Relaxed structures from a DFT study of F on C's site at the Si core of the basal 30° Shockley partial in SiC (P63mc)

They can include metastable forms and reference structures, such as a clean host or a free molecule. Learned potentials proposed many of the starting structures, and made any amorphous part.

The defect in the dipole's cell (C447FSi448, charge -1), relaxed in r2SCAN:
896
Lattice="19.1785 -20.1684 -0.681 18.2296 20.1684 0.7312 0 0 12.3107" pbc="T T T"
C 20.72 -0.31 0.018
Si 11.868 0.265 0.046
Si 17.149 0.311 0.035
Si 20.824 -2.198 0.137
C 15.399 -0.33 0.089
C 17.261 -17.954 0.186
Si 20.832 -17.331 0.188
C 20.887 -15.441 0.247
C 20.9 -5.353 0.242
Si 19.108 -4.728 0.231
C 19.058 -2.833 0.162
C 24.451 -2.797 0.185
Si 15.493 -2.219 0.196
Si 26.233 -2.136 0.206
Si 27.65 0.625 0.218
C 15.55 -15.429 0.295
Si 19.114 -14.81 0.263
C 19.145 -12.912 0.3
C 24.504 -12.928 0.315
Si 15.589 -12.287 0.339
Si 20.928 -12.292 0.296
C 15.594 -10.4 0.333
C 20.934 -10.398 0.304
Si 17.371 -9.772 0.307
Si 22.714 -9.766 0.322
C 17.363 -7.877 0.287
C 22.707 -7.862 0.313
Si 15.584 -7.259 0.303
Si 20.919 -7.245 0.283
C 15.564 -5.374 0.275
Si 13.783 -4.755 0.314
Si 24.474 -4.697 0.275
C 13.744 -2.862 0.278
Si 10.248 -2.316 0.336
C 13.808 -12.897 0.382
C 10.258 -10.385 0.438
C 26.289 -10.407 0.379
Si 12.039 -9.77 0.386
Si 28.071 -9.777 0.442
C 12.033 -7.888 0.362
Si 10.253 -7.282 0.422
Si 26.283 -7.223 0.385
C 10.249 -5.411 0.424
C 26.28 -5.309 0.352
C 28.067 -7.861 0.463
Si 8.477 -4.782 0.496
Si 29.888 -4.708 0.522
C 8.485 -2.905 0.532
C 29.896 -2.763 0.541
C 31.663 -5.347 0.577
Si 4.994 -2.219 0.643
Si 8.663 0.249 0.587
C 3.215 -2.844 0.656
Si 31.718 -2.163 0.653
C 5.069 -0.327 0.74
C 31.753 -0.266 0.8
Si 3.319 0.316 0.766
Si 35.405 0.33 0.823
C 3.422 2.203 0.865
Si 7.048 2.786 0.93
Si 29.994 0.478 1.022
C 8.847 2.114 0.983
Si 33.735 2.853 0.967
C 7.091 4.684 0.991
Si 5.303 5.334 0.961
Si 7.112 7.854 1.038
C 30.193 2.329 1.093
Si 10.698 5.292 1.118
Si 32.02 5.379 1.089
C 10.692 7.208 1.12
Si 28.47 3.032 1.201
C 28.483 4.868 1.196
C 26.706 7.312 1.248
Si 12.474 7.847 1.202
Si 28.49 7.911 1.189
C 12.465 9.749 1.208
Si 24.927 10.403 1.235
C 24.927 12.284 1.226
Si 12.469 12.919 1.234
C 25.002 2.256 1.342
C 12.499 4.681 1.256
C 23.183 4.756 1.337
Si 16.079 5.347 1.328
Si 26.704 5.439 1.263
C 16.055 7.243 1.282
C 21.385 7.266 1.315
Si 17.83 7.875 1.305
Si 23.154 7.9 1.293
C 17.818 9.764 1.29
C 23.149 9.779 1.271
Si 14.248 10.387 1.255
Si 19.597 10.4 1.292
C 14.249 12.291 1.27
C 19.601 12.293 1.296
Si 17.826 12.916 1.301
Si 23.157 12.911 1.27
C 17.847 14.804 1.328
C 23.171 14.793 1.297
Si 16.077 15.44 1.323
Si 21.407 15.433 1.33
C 14.342 2.189 1.422
C 19.709 2.215 1.435
Si 12.524 2.784 1.352
Si 17.921 2.836 1.431
Si 23.227 2.867 1.388
C 17.868 4.725 1.362
Si 21.406 5.373 1.352
C 16.121 17.334 1.38
Si 17.914 17.968 1.402
C 23.362 -0.295 1.538
Si 19.813 0.321 1.541
Si 25.105 0.358 1.463
C 17.987 19.86 1.483
C 18.064 -0.322 1.579
Si 14.454 0.298 1.602
C 19.926 -17.957 1.711
Si 18.161 -17.326 1.733
C 16.397 -2.845 1.735
C 21.738 -2.821 1.697
Si 18.154 -2.21 1.689
Si 23.51 -2.179 1.691
C 12.665 -0.352 1.694
C 18.216 -15.436 1.795
Si 16.448 -14.805 1.833
Si 21.791 -14.819 1.796
C 21.822 -12.917 1.833
Si 18.255 -12.29 1.844
C 18.262 -10.399 1.845
Si 20.04 -9.769 1.84
C 20.032 -7.871 1.824
Si 18.249 -7.252 1.818
C 18.228 -5.363 1.782
C 23.584 -5.336 1.815
Si 16.443 -4.738 1.795
Si 21.784 -4.718 1.775
C 27.197 -2.719 1.818
Si 12.829 -2.233 1.808
C 16.475 -12.909 1.869
Si 12.93 -12.267 1.933
Si 23.607 -12.298 1.851
C 12.93 -10.39 1.917
C 23.611 -10.398 1.866
Si 14.706 -9.768 1.875
Si 25.393 -9.766 1.909
C 14.696 -7.877 1.851
C 25.387 -7.853 1.912
Si 12.914 -7.264 1.888
Si 23.597 -7.233 1.856
C 12.895 -5.377 1.87
Si 11.113 -4.756 1.946
Si 27.186 -4.656 1.898
Si 9.365 -9.77 1.985
C 9.362 -7.895 1.967
Si 7.588 -7.273 2.025
Si 28.964 -7.229 2.018
C 7.596 -5.398 2.045
C 28.972 -5.316 2.028
C 11.067 -2.83 1.95
Si 5.836 -4.748 2.102
Si 32.574 -4.715 2.138
Si 7.662 -2.257 2.114
Si 29.022 -2.125 2.127
C 5.873 -2.856 2.157
C 32.606 -2.812 2.189
Si 2.342 -2.205 2.204
Si 34.413 -2.191 2.24
C 7.824 -0.367 2.19
C 2.412 -0.313 2.281
C 34.48 -0.298 2.337
Si 0.657 0.324 2.302
Si 6.02 0.29 2.269
Si 32.711 0.35 2.379
C 6.124 2.175 2.436
Si 4.339 2.819 2.421
Si 27.592 0.593 2.502
C 32.833 2.232 2.501
C 4.395 4.713 2.483
C 29.226 -0.271 2.552
Si 9.779 2.724 2.613
Si 31.097 2.902 2.61
C 9.793 4.643 2.621
C 31.129 4.781 2.647
Si 7.999 5.305 2.555
C 8.01 7.218 2.583
Si 9.793 7.843 2.648
Si 29.375 5.442 2.726
C 29.38 7.314 2.725
C 9.788 9.751 2.671
Si 11.569 10.387 2.736
C 27.609 2.417 2.771
C 25.821 4.808 2.821
Si 13.396 5.325 2.797
C 13.378 7.228 2.757
C 24.042 7.289 2.832
Si 15.156 7.863 2.808
Si 25.817 7.912 2.792
C 15.144 9.757 2.8
C 20.486 9.771 2.831
C 25.815 9.784 2.768
Si 16.925 10.394 2.825
Si 22.262 10.405 2.813
C 11.567 12.297 2.758
C 16.928 12.291 2.834
C 22.266 12.292 2.811
Si 15.149 12.917 2.819
Si 20.494 12.917 2.836
C 15.169 14.81 2.845
C 11.608 2.134 2.893
C 22.357 2.231 2.944
Si 25.841 2.94 2.858
C 15.193 4.711 2.867
C 20.528 4.736 2.902
Si 18.747 5.36 2.894
Si 24.05 5.405 2.861
C 18.722 7.254 2.852
Si 20.495 7.885 2.85
C 20.513 14.802 2.863
Si 18.745 15.438 2.876
C 18.788 17.33 2.93
C 26.023 -0.25 3.046
C 17.04 2.205 2.979
Si 15.241 2.822 2.95
Si 20.578 2.848 2.961
C 15.407 -0.334 3.134
C 20.704 -0.312 3.099
Si 17.153 0.31 3.092
Si 22.451 0.336 3.056
C 19.054 -2.834 3.242
Si 20.818 -2.199 3.216
C 17.266 -17.954 3.262
Si 20.833 -17.332 3.262
C 20.888 -15.441 3.324
Si 19.115 -14.81 3.34
C 15.565 -5.374 3.349
C 20.898 -5.354 3.321
Si 19.106 -4.729 3.31
C 13.745 -2.866 3.334
C 24.444 -2.791 3.265
Si 15.494 -2.222 3.261
Si 26.225 -2.119 3.291
Si 11.792 0.255 3.294
C 15.554 -15.427 3.373
C 19.144 -12.912 3.378
C 24.502 -12.925 3.392
Si 15.592 -12.284 3.416
Si 20.928 -12.293 3.373
C 15.596 -10.398 3.408
C 20.934 -10.398 3.381
Si 17.372 -9.77 3.384
Si 22.714 -9.767 3.399
C 12.034 -7.888 3.44
C 17.364 -7.877 3.363
C 22.706 -7.864 3.391
Si 15.584 -7.26 3.38
Si 20.918 -7.246 3.361
C 26.281 -5.304 3.425
Si 13.784 -4.756 3.387
Si 24.476 -4.693 3.352
C 13.813 -12.889 3.464
C 10.257 -10.381 3.518
C 26.289 -10.407 3.456
Si 12.039 -9.77 3.463
Si 28.07 -9.775 3.518
C 28.066 -7.859 3.537
Si 10.253 -7.284 3.491
Si 26.283 -7.218 3.459
C 10.247 -5.413 3.494
Si 8.475 -4.788 3.584
Si 29.892 -4.699 3.602
C 8.473 -2.916 3.643
Si 10.228 -2.315 3.597
C 31.669 -5.351 3.653
C 3.216 -2.844 3.726
C 29.927 -2.801 3.653
Si 4.995 -2.219 3.712
Si 31.739 -2.178 3.749
C 5.078 -0.326 3.783
Si 3.323 0.315 3.823
Si 8.591 0.263 3.836
C 31.849 -0.288 3.925
Si 35.409 0.331 3.893
C 3.425 2.202 3.938
Si 30.104 0.373 4.04
Si 7.033 2.801 4.016
Si 33.742 2.854 4.04
Si 5.299 5.339 4.039
C 8.812 2.138 4.08
C 30.202 2.26 4.14
C 7.083 4.694 4.07
Si 7.112 7.854 4.116
C 10.218 -0.506 4.158
Si 10.7 5.292 4.192
Si 32.028 5.393 4.172
C 10.693 7.208 4.196
Si 28.48 2.963 4.277
C 12.505 4.686 4.327
C 28.489 4.83 4.276
Si 26.713 5.427 4.341
C 26.71 7.305 4.325
Si 12.474 7.847 4.278
Si 28.491 7.916 4.271
C 12.466 9.75 4.285
C 23.149 9.78 4.349
Si 14.249 10.387 4.332
Si 24.926 10.405 4.313
C 14.251 12.289 4.348
C 24.928 12.285 4.303
Si 12.471 12.921 4.311
Si 23.157 12.912 4.346
C 24.989 2.266 4.416
Si 12.537 2.794 4.423
C 17.866 4.724 4.441
C 23.179 4.758 4.414
Si 16.077 5.346 4.406
Si 21.404 5.375 4.429
C 16.054 7.243 4.359
C 21.384 7.267 4.393
Si 17.829 7.875 4.382
Si 23.154 7.901 4.371
C 17.818 9.764 4.367
Si 19.597 10.4 4.37
C 19.601 12.293 4.374
Si 17.825 12.916 4.378
C 17.848 14.805 4.405
C 23.171 14.794 4.37
Si 16.077 15.441 4.398
Si 21.407 15.434 4.405
Si 25.088 0.373 4.533
C 14.359 2.19 4.495
C 19.706 2.215 4.515
Si 17.917 2.834 4.51
Si 23.22 2.871 4.464
C 16.121 17.336 4.45
Si 17.915 17.968 4.476
C 23.35 -0.291 4.607
Si 19.8 0.32 4.622
C 17.989 19.86 4.555
C 18.045 -0.321 4.66
Si 14.539 0.297 4.664
C 19.931 -17.959 4.788
Si 18.165 -17.329 4.81
C 16.386 -2.842 4.814
C 21.733 -2.822 4.774
Si 18.146 -2.209 4.768
Si 23.501 -2.176 4.766
C 12.849 -0.367 4.751
C 18.217 -15.438 4.874
Si 16.449 -14.806 4.912
Si 21.788 -14.815 4.875
C 16.476 -12.91 4.948
C 21.82 -12.915 4.911
Si 18.256 -12.291 4.922
Si 23.607 -12.299 4.93
C 18.261 -10.4 4.923
C 23.611 -10.398 4.944
Si 20.04 -9.77 4.918
C 14.707 -7.89 4.929
C 20.031 -7.871 4.902
Si 18.247 -7.253 4.897
Si 23.597 -7.235 4.932
C 12.928 -5.416 4.948
C 18.224 -5.363 4.861
C 23.582 -5.338 4.89
Si 16.438 -4.737 4.874
Si 21.783 -4.719 4.852
C 27.194 -2.736 4.891
Si 12.875 -2.26 4.883
Si 12.931 -12.268 5.012
C 12.93 -10.39 4.997
Si 14.71 -9.775 4.953
Si 25.393 -9.767 4.985
C 9.364 -7.887 5.046
C 25.387 -7.853 4.988
Si 12.931 -7.284 4.967
Si 11.154 -4.836 5.02
Si 27.186 -4.664 4.971
C 11.168 -3.007 5.02
Si 9.366 -9.766 5.064
Si 7.587 -7.274 5.105
Si 28.964 -7.234 5.093
C 7.588 -5.403 5.125
C 28.971 -5.329 5.102
Si 5.826 -4.753 5.18
Si 32.583 -4.728 5.213
C 5.84 -2.869 5.237
Si 7.599 -2.249 5.195
Si 29.018 -2.145 5.19
C 32.634 -2.833 5.271
Si 2.35 -2.205 5.281
Si 34.432 -2.198 5.319
C 7.612 -0.358 5.29
C 2.432 -0.313 5.356
C 34.527 -0.306 5.422
Si 0.668 0.323 5.377
Si 5.924 0.305 5.36
C 29.149 -0.262 5.519
Si 32.781 0.339 5.451
C 6.099 2.188 5.517
Si 4.329 2.83 5.501
C 32.85 2.225 5.576
C 4.389 4.72 5.562
Si 8.001 5.305 5.631
Si 9.797 2.738 5.681
Si 31.103 2.88 5.659
C 9.798 4.65 5.698
C 31.132 4.764 5.714
C 8.01 7.218 5.66
Si 9.794 7.842 5.725
C 9.788 9.749 5.747
C 27.586 2.382 5.81
Si 29.379 5.432 5.791
C 13.376 7.225 5.835
C 29.383 7.307 5.8
C 25.816 9.784 5.846
Si 11.57 10.386 5.813
C 11.568 12.294 5.834
C 10.243 -0.515 5.897
Si 25.834 2.935 5.923
C 15.191 4.711 5.948
C 25.821 4.804 5.897
Si 13.394 5.322 5.878
Si 24.051 5.404 5.937
C 18.723 7.254 5.929
C 24.043 7.288 5.909
Si 15.155 7.861 5.885
Si 20.495 7.885 5.928
Si 25.82 7.909 5.868
C 15.145 9.755 5.877
C 20.486 9.771 5.909
Si 16.926 10.392 5.902
Si 22.263 10.405 5.891
C 16.931 12.288 5.912
C 22.267 12.293 5.889
Si 15.153 12.912 5.896
Si 20.495 12.917 5.913
C 15.178 14.804 5.922
C 20.515 14.803 5.94
C 11.639 2.153 5.952
C 22.359 2.23 6.024
Si 15.237 2.821 6.031
Si 20.579 2.847 6.04
C 20.529 4.736 5.98
Si 18.747 5.36 5.972
Si 18.747 15.438 5.953
C 18.792 17.331 6.006
C 25.942 -0.287 6.065
Si 22.453 0.336 6.131
Si 27.582 0.56 6.148
C 17.038 2.205 6.062
C 15.399 -0.33 6.245
C 20.707 -0.313 6.177
Si 11.868 0.265 6.201
Si 17.149 0.311 6.192
C 17.27 -17.957 6.341
Si 20.832 -17.333 6.343
C 19.053 -2.834 6.318
C 24.431 -2.805 6.341
Si 20.817 -2.2 6.293
Si 26.204 -2.14 6.346
C 20.888 -15.442 6.403
Si 19.115 -14.811 6.419
C 17.363 -7.878 6.443
Si 20.918 -7.246 6.439
C 15.564 -5.374 6.431
C 20.897 -5.354 6.398
Si 19.106 -4.729 6.387
Si 24.471 -4.701 6.429
C 13.744 -2.862 6.433
Si 15.494 -2.219 6.352
C 15.555 -15.432 6.452
C 13.809 -12.903 6.543
C 19.145 -12.913 6.456
C 24.503 -12.929 6.47
Si 15.59 -12.289 6.496
Si 20.928 -12.293 6.452
C 15.594 -10.402 6.489
C 20.934 -10.399 6.46
C 26.288 -10.41 6.533
Si 12.038 -9.771 6.542
Si 17.371 -9.772 6.463
Si 22.714 -9.767 6.477
C 12.033 -7.889 6.518
C 22.706 -7.864 6.468
Si 15.583 -7.26 6.459
Si 26.283 -7.222 6.535
C 26.279 -5.309 6.501
Si 13.783 -4.755 6.47
Si 10.248 -2.316 6.492
C 10.258 -10.387 6.595
Si 28.069 -9.78 6.594
C 28.064 -7.87 6.612
Si 10.253 -7.282 6.578
C 10.249 -5.411 6.579
C 31.674 -5.362 6.728
Si 8.477 -4.782 6.651
Si 29.897 -4.717 6.663
C 8.485 -2.905 6.688
C 29.944 -2.819 6.708
Si 8.663 0.249 6.743
C 3.214 -2.844 6.811
Si 4.993 -2.219 6.799
Si 31.759 -2.198 6.81
C 5.069 -0.327 6.895
Si 3.318 0.315 6.921
C 31.888 -0.305 6.965
Si 35.429 0.327 6.972
Si 30.159 0.353 7.013
C 3.422 2.202 7.02
C 8.847 2.114 7.138
Si 7.047 2.785 7.085
Si 33.746 2.851 7.118
C 7.09 4.683 7.147
Si 5.302 5.334 7.116
C 30.203 2.243 7.19
Si 32.025 5.373 7.247
Si 7.112 7.853 7.193
Si 28.485 2.977 7.322
C 28.493 4.83 7.342
Si 10.698 5.292 7.273
C 10.692 7.207 7.275
Si 28.492 7.907 7.347
C 12.499 4.681 7.411
Si 26.714 5.423 7.416
C 16.055 7.243 7.437
C 26.711 7.3 7.402
Si 12.474 7.846 7.356
Si 23.156 7.898 7.449
C 12.466 9.747 7.362
C 17.819 9.763 7.445
C 23.149 9.778 7.427
Si 14.25 10.384 7.409
Si 19.597 10.399 7.447
Si 24.927 10.402 7.391
C 14.254 12.285 7.425
C 24.927 12.283 7.382
Si 12.474 12.912 7.387
Si 23.157 12.911 7.425
C 25 2.251 7.493
Si 12.524 2.783 7.507
Si 23.226 2.866 7.543
C 17.868 4.725 7.518
C 23.184 4.753 7.491
Si 16.079 5.347 7.483
Si 21.406 5.372 7.507
C 21.386 7.265 7.471
Si 17.83 7.874 7.46
C 19.603 12.291 7.451
Si 17.828 12.914 7.456
C 17.852 14.802 7.483
C 23.171 14.793 7.453
Si 16.083 15.435 7.475
Si 21.406 15.433 7.485
C 16.132 17.33 7.531
Si 25.077 0.352 7.611
C 14.343 2.188 7.578
C 19.709 2.215 7.594
Si 17.92 2.836 7.588
Si 17.922 17.966 7.555
C 18.004 19.857 7.635
C 18.064 -0.322 7.738
C 23.348 -0.299 7.697
Si 19.812 0.32 7.702
Si 18.153 -2.21 7.846
Si 23.501 -2.184 7.846
C 12.665 -0.352 7.849
Si 14.454 0.298 7.757
C 19.927 -17.959 7.868
Si 18.162 -17.329 7.891
C 18.227 -5.364 7.939
Si 21.781 -4.72 7.93
C 16.397 -2.846 7.891
C 21.732 -2.824 7.854
C 18.217 -15.439 7.953
Si 16.449 -14.809 7.991
Si 21.791 -14.82 7.952
C 16.476 -12.913 8.026
C 21.822 -12.917 7.988
Si 18.256 -12.292 8
Si 23.607 -12.299 8.007
C 18.262 -10.4 8
C 23.61 -10.399 8.022
Si 14.704 -9.771 8.031
Si 20.04 -9.77 7.996
C 14.695 -7.879 8.007
C 20.032 -7.872 7.98
Si 12.914 -7.264 8.044
Si 18.248 -7.253 7.974
Si 23.596 -7.236 8.011
C 12.895 -5.377 8.026
C 23.581 -5.339 7.97
Si 16.443 -4.739 7.951
Si 27.189 -4.674 8.041
C 27.209 -2.736 7.957
Si 12.829 -2.233 7.964
Si 12.928 -12.275 8.089
C 12.928 -10.395 8.073
Si 9.365 -9.772 8.14
Si 25.393 -9.769 8.062
C 9.361 -7.896 8.123
C 25.387 -7.856 8.064
Si 11.113 -4.756 8.101
C 11.068 -2.83 8.106
Si 7.588 -7.273 8.181
Si 28.963 -7.25 8.163
C 7.596 -5.399 8.2
C 28.971 -5.352 8.165
Si 29.055 -2.19 8.23
Si 5.836 -4.748 8.257
Si 32.589 -4.741 8.286
C 5.872 -2.856 8.313
C 32.641 -2.843 8.344
Si 7.662 -2.257 8.269
C 7.823 -0.367 8.346
Si 2.343 -2.205 8.361
Si 34.439 -2.204 8.396
C 2.413 -0.314 8.439
Si 6.019 0.289 8.425
C 29.291 -0.315 8.52
C 34.532 -0.312 8.497
Si 0.66 0.323 8.461
Si 32.79 0.33 8.516
Si 27.64 0.547 8.496
C 6.123 2.174 8.592
Si 4.339 2.818 8.577
C 4.395 4.712 8.639
C 32.845 2.213 8.653
Si 31.095 2.849 8.728
Si 7.999 5.304 8.71
C 8.01 7.217 8.738
Si 9.779 2.724 8.768
C 9.792 4.643 8.776
C 31.125 4.738 8.799
Si 9.793 7.841 8.803
C 9.788 9.748 8.825
C 27.626 2.358 8.888
Si 29.372 5.412 8.876
C 13.377 7.227 8.912
C 29.381 7.292 8.879
Si 25.821 7.904 8.946
C 25.816 9.779 8.923
Si 11.571 10.381 8.89
C 11.57 12.287 8.911
C 11.608 2.134 9.048
Si 25.856 2.917 9.002
C 15.193 4.711 9.023
C 25.831 4.789 8.972
Si 13.396 5.325 8.952
Si 18.748 5.359 9.05
Si 24.058 5.396 9.014
C 18.723 7.253 9.007
C 24.046 7.282 8.987
Si 15.156 7.861 8.963
Si 20.495 7.884 9.006
C 15.146 9.753 8.955
C 20.486 9.77 8.986
Si 16.927 10.391 8.98
Si 22.262 10.404 8.969
C 16.933 12.287 8.99
C 22.266 12.291 8.967
Si 15.156 12.908 8.973
Si 20.494 12.916 8.991
C 15.182 14.799 9
C 20.514 14.801 9.019
Si 18.746 15.436 9.032
C 17.04 2.205 9.135
C 22.363 2.229 9.102
Si 15.24 2.822 9.106
Si 20.582 2.846 9.119
C 20.53 4.735 9.058
C 18.789 17.329 9.088
C 26.074 -0.257 9.161
Si 17.153 0.31 9.25
Si 22.463 0.335 9.222
C 15.407 -0.334 9.29
C 20.713 -0.311 9.261
C 17.264 -17.958 9.422
Si 20.833 -17.332 9.42
C 19.056 -2.833 9.399
C 24.452 -2.794 9.415
Si 15.494 -2.222 9.417
Si 20.821 -2.199 9.375
Si 26.233 -2.129 9.417
Si 11.791 0.255 9.449
C 15.553 -15.433 9.529
C 20.888 -15.442 9.481
Si 19.115 -14.811 9.496
C 19.145 -12.913 9.533
C 24.502 -12.926 9.548
Si 20.928 -12.293 9.529
C 20.934 -10.399 9.537
Si 17.371 -9.772 9.54
C 17.363 -7.878 9.519
C 22.707 -7.864 9.547
Si 15.584 -7.261 9.536
Si 20.919 -7.246 9.517
C 15.564 -5.375 9.505
C 20.898 -5.354 9.478
Si 13.784 -4.757 9.543
Si 19.106 -4.729 9.466
Si 24.475 -4.697 9.504
C 13.745 -2.866 9.49
C 13.81 -12.903 9.616
Si 15.59 -12.289 9.571
C 15.594 -10.402 9.563
C 26.288 -10.409 9.611
Si 12.038 -9.772 9.617
Si 22.714 -9.767 9.555
C 12.033 -7.89 9.595
Si 10.252 -7.284 9.646
Si 26.282 -7.228 9.611
C 10.247 -5.414 9.649
C 26.278 -5.316 9.573
C 10.257 -10.387 9.671
Si 28.071 -9.78 9.674
C 28.067 -7.866 9.693
Si 8.475 -4.788 9.74
Si 29.909 -4.774 9.714
C 29.962 -2.901 9.745
C 31.685 -5.379 9.805
C 8.473 -2.916 9.798
Si 10.228 -2.315 9.752
C 3.215 -2.844 9.883
Si 4.995 -2.219 9.868
Si 31.768 -2.229 9.884
C 5.078 -0.326 9.94
Si 30.245 0.361 9.911
C 31.898 -0.333 10.049
Si 3.323 0.315 9.98
Si 8.591 0.263 9.991
Si 35.413 0.326 10.062
C 3.425 2.202 10.095
C 8.812 2.138 10.235
Si 7.033 2.801 10.171
Si 33.74 2.849 10.198
C 7.083 4.694 10.226
Si 5.299 5.339 10.195
C 10.218 -0.506 10.313
C 30.185 2.178 10.303
Si 10.7 5.292 10.348
Si 32.023 5.373 10.324
Si 7.111 7.853 10.271
Si 28.467 2.911 10.424
C 28.489 4.789 10.426
C 10.693 7.207 10.351
Si 12.474 7.845 10.434
Si 28.491 7.908 10.422
C 12.467 9.747 10.441
C 12.505 4.686 10.483
Si 26.716 5.412 10.494
C 16.054 7.242 10.515
C 21.386 7.264 10.548
C 26.713 7.294 10.48
Si 17.829 7.873 10.538
Si 23.156 7.898 10.525
C 17.819 9.763 10.523
C 23.15 9.778 10.503
Si 14.252 10.38 10.487
Si 19.597 10.399 10.525
Si 24.927 10.403 10.467
C 14.258 12.279 10.503
C 19.602 12.291 10.53
C 24.928 12.284 10.458
Si 12.481 12.9 10.464
Si 17.827 12.914 10.534
Si 23.157 12.911 10.501
C 23.171 14.793 10.526
C 14.359 2.19 10.65
C 25.014 2.261 10.57
Si 12.537 2.794 10.578
Si 23.235 2.865 10.619
C 17.867 4.723 10.596
C 23.186 4.753 10.568
Si 16.078 5.345 10.562
Si 21.408 5.372 10.584
C 17.85 14.803 10.562
Si 16.079 15.436 10.556
Si 21.407 15.433 10.561
C 16.125 17.331 10.616
Si 17.918 17.966 10.637
Si 25.161 0.371 10.684
C 19.708 2.215 10.671
Si 17.918 2.834 10.665
C 17.992 19.858 10.72
C 18.048 -0.32 10.816
C 23.399 -0.288 10.764
Si 14.538 0.297 10.82
Si 19.805 0.32 10.779
C 19.929 -17.959 10.945
C 21.745 -2.819 10.929
Si 18.147 -2.209 10.924
Si 23.519 -2.174 10.922
C 12.848 -0.367 10.906
Si 18.162 -17.329 10.968
C 18.216 -15.438 11.029
Si 21.788 -14.815 11.03
C 18.224 -5.363 11.016
C 23.586 -5.336 11.046
Si 16.438 -4.737 11.029
Si 21.787 -4.716 11.008
C 16.387 -2.842 10.97
C 27.191 -2.764 11.033
Si 12.874 -2.26 11.038
F 29.241 -0.727 11
Si 16.447 -14.807 11.067
C 16.475 -12.91 11.103
C 21.821 -12.915 11.067
Si 18.255 -12.291 11.077
Si 23.607 -12.298 11.085
C 12.929 -10.392 11.15
C 18.261 -10.4 11.078
C 23.611 -10.398 11.1
Si 14.709 -9.776 11.108
Si 20.04 -9.769 11.073
Si 25.393 -9.767 11.141
C 14.706 -7.891 11.084
C 20.031 -7.871 11.058
C 25.389 -7.853 11.145
Si 12.931 -7.284 11.121
Si 18.247 -7.253 11.052
Si 23.598 -7.234 11.088
C 12.928 -5.417 11.103
Si 27.168 -4.701 11.12
Si 12.929 -12.271 11.163
Si 9.367 -9.767 11.217
C 9.364 -7.888 11.201
Si 11.154 -4.836 11.175
C 11.168 -3.007 11.175
Si 29.017 -2.437 11.232
Si 7.587 -7.275 11.259
Si 28.965 -7.243 11.25
C 7.588 -5.403 11.28
C 28.974 -5.329 11.252
Si 5.826 -4.754 11.336
Si 32.58 -4.733 11.372
C 5.84 -2.869 11.392
C 32.621 -2.832 11.436
Si 2.349 -2.205 11.439
Si 7.599 -2.249 11.351
C 7.612 -0.358 11.445
Si 34.424 -2.198 11.48
C 2.43 -0.313 11.515
Si 0.665 0.323 11.538
Si 5.924 0.305 11.516
C 34.496 -0.305 11.587
Si 32.74 0.342 11.623
C 6.099 2.188 11.672
C 32.834 2.222 11.732
Si 4.329 2.83 11.657
C 4.389 4.72 11.717
Si 9.797 2.738 11.836
Si 31.087 2.862 11.836
Si 8.001 5.305 11.787
C 8.01 7.218 11.816
C 9.798 4.65 11.853
C 31.123 4.75 11.864
Si 29.373 5.424 11.942
Si 9.794 7.841 11.881
C 9.788 9.749 11.904
C 27.595 2.393 11.997
Si 13.394 5.322 12.033
C 13.376 7.225 11.991
C 29.38 7.301 11.95
Si 15.155 7.861 12.042
Si 25.819 7.909 12.021
C 15.145 9.754 12.035
C 25.816 9.783 11.998
Si 11.57 10.383 11.97
Si 22.263 10.405 12.046
C 11.57 12.292 11.99
C 22.267 12.293 12.044
C 10.243 -0.515 12.052
C 11.639 2.153 12.108
Si 25.838 2.937 12.088
C 15.192 4.711 12.104
C 20.531 4.735 12.134
C 25.821 4.805 12.054
Si 18.749 5.359 12.127
Si 24.052 5.404 12.092
C 18.723 7.254 12.085
C 24.042 7.288 12.064
Si 20.496 7.884 12.083
C 20.486 9.771 12.064
Si 16.926 10.392 12.058
C 16.931 12.288 12.068
Si 15.153 12.911 12.052
Si 20.494 12.917 12.069
C 15.174 14.803 12.079
C 20.515 14.803 12.096
Si 18.747 15.438 12.111
C 26.03 -0.285 12.234
C 17.038 2.205 12.216
C 22.367 2.23 12.176
Si 15.237 2.821 12.186
Si 20.584 2.846 12.194
C 18.792 17.331 12.166
Si 22.475 0.336 12.284
